Relaxed structures: monolayer ZrS3 on Al(111)

The learned potential PET-MAD placed the sheet on the contact. DFT then relaxed the sheet and the contact's outer planes.

The sheet on a slab of the contact (Al44S24Zr8), relaxed in r2SCAN+rVV10:
76
Lattice="7.2693 0 0 0 10.3096 0 0 0 29.9015" pbc="T T F"
Al 0 0 6.962
Al 2.643 0.937 6.962
Al 5.287 1.875 6.962
Al 0.661 2.812 6.962
Al 3.304 3.749 6.962
Al 5.948 4.686 6.962
Al 1.322 5.623 6.962
Al 3.965 6.561 6.962
Al 6.608 7.498 6.962
Al 1.983 8.435 6.962
Al 4.626 9.372 6.962
Al 4.185 0.625 9.268
Al 6.829 1.562 9.268
Al 2.203 2.499 9.268
Al 4.846 3.437 9.268
Al 0.22 4.374 9.268
Al 2.864 5.311 9.268
Al 5.507 6.248 9.268
Al 0.881 7.186 9.268
Al 3.525 8.123 9.268
Al 6.168 9.06 9.268
Al 1.542 9.997 9.268
Al 5.727 0.312 11.544
Al 1.101 1.25 11.544
Al 3.745 2.187 11.544
Al 6.388 3.124 11.544
Al 1.762 4.061 11.544
Al 4.406 4.999 11.544
Al 7.049 5.936 11.544
Al 2.423 6.873 11.544
Al 5.066 7.81 11.544
Al 0.441 8.748 11.544
Al 3.084 9.685 11.544
Al 5.346 1.891 13.816
Al 6.004 4.711 13.846
Al 4.692 9.383 13.832
Al 0.063 0.031 13.886
Al 2.709 0.943 13.902
Al 0.713 2.833 13.879
Al 3.357 3.75 13.882
Al 1.373 5.637 13.85
Al 4.019 6.561 13.862
Al 6.674 7.532 13.881
Al 2.048 8.452 13.854
S 3.431 0.898 17.029
S 7.12 2.861 17.031
S 7.081 8.008 17.045
S 7.094 0.794 17.129
S 3.465 2.964 17.134
S 3.48 6.056 17.051
S 7.106 5.942 17.165
S 3.45 8.123 17.161
Zr 1.643 1.879 18.696
Zr 5.28 1.878 18.683
Zr 1.644 7.033 18.702
Zr 5.278 7.035 18.705
S 1.647 4.456 19.573
S 5.28 4.453 19.57
S 1.641 9.612 19.571
S 5.278 9.614 19.569
S 3.466 1.874 20.548
S 7.091 1.884 20.55
S 3.461 7.029 20.562
S 7.098 7.039 20.561
Zr 7.098 4.458 21.45
Zr 3.461 9.61 21.449
Zr 7.095 9.617 21.45
Zr 3.464 4.451 21.451
S 1.644 0.341 23.016
S 5.277 0.34 23.018
S 1.645 3.417 23.017
S 5.282 3.419 23.019
S 1.647 5.488 23.02
S 5.281 5.49 23.018
S 1.643 8.58 23.019
S 5.278 8.578 23.017

The sheet on a slab of the contact (Al55S24Zr8), relaxed in r2SCAN+rVV10:
87
Lattice="7.2693 0 0 0 10.3096 0 0 0 32.2247" pbc="T T F"
Al 5.727 0.312 6.856
Al 1.101 1.25 6.856
Al 3.745 2.187 6.856
Al 6.388 3.124 6.856
Al 1.762 4.061 6.856
Al 4.406 4.999 6.856
Al 7.049 5.936 6.856
Al 2.423 6.873 6.856
Al 5.066 7.81 6.856
Al 0.441 8.748 6.856
Al 3.084 9.685 6.856
Al 0 0 9.2
Al 2.643 0.937 9.2
Al 5.287 1.875 9.2
Al 0.661 2.812 9.2
Al 3.304 3.749 9.2
Al 5.948 4.686 9.2
Al 1.322 5.623 9.2
Al 3.965 6.561 9.2
Al 6.608 7.498 9.2
Al 1.983 8.435 9.2
Al 4.626 9.372 9.2
Al 4.185 0.625 11.531
Al 6.829 1.562 11.531
Al 2.203 2.499 11.531
Al 4.846 3.437 11.531
Al 0.22 4.374 11.531
Al 2.864 5.311 11.531
Al 5.507 6.248 11.531
Al 0.881 7.186 11.531
Al 3.525 8.123 11.531
Al 6.168 9.06 11.531
Al 1.542 9.997 11.531
Al 5.727 0.312 13.859
Al 1.101 1.25 13.859
Al 3.745 2.187 13.859
Al 6.388 3.124 13.859
Al 1.762 4.061 13.859
Al 4.406 4.999 13.859
Al 7.049 5.936 13.859
Al 2.423 6.873 13.859
Al 5.066 7.81 13.859
Al 0.441 8.748 13.859
Al 3.084 9.685 13.859
Al 0.02 0.033 16.229
Al 2.665 0.958 16.201
Al 5.314 1.892 16.185
Al 0.684 2.846 16.231
Al 3.324 3.763 16.242
Al 5.967 4.707 16.17
Al 1.336 5.649 16.234
Al 3.976 6.567 16.227
Al 6.621 7.526 16.193
Al 1.995 8.455 16.199
Al 4.64 9.381 16.221
S 0.473 0.522 19.476
S 4.095 3.705 19.471
S 0.504 5.687 19.469
S 4.133 8.869 19.479
S 4.114 0.627 19.586
S 0.481 3.617 19.556
S 4.121 5.773 19.558
S 0.493 8.764 19.585
Zr 2.301 4.696 21.121
Zr 5.937 4.695 21.111
Zr 2.303 9.85 21.122
Zr 5.937 9.851 21.128
S 2.299 2.118 21.997
S 5.936 2.121 21.995
S 2.305 7.273 21.997
S 5.937 7.271 21.996
S 0.481 4.7 22.974
S 4.123 4.691 22.974
S 4.119 9.846 22.983
S 0.487 9.855 22.982
Zr 0.483 2.122 23.874
Zr 4.118 2.117 23.873
Zr 0.486 7.275 23.873
Zr 4.121 7.269 23.875
S 2.301 1.085 25.443
S 5.935 1.084 25.441
S 2.302 3.157 25.44
S 5.934 3.155 25.442
S 2.303 6.235 25.44
S 5.94 6.236 25.442
S 2.304 8.307 25.443
S 5.939 8.308 25.441
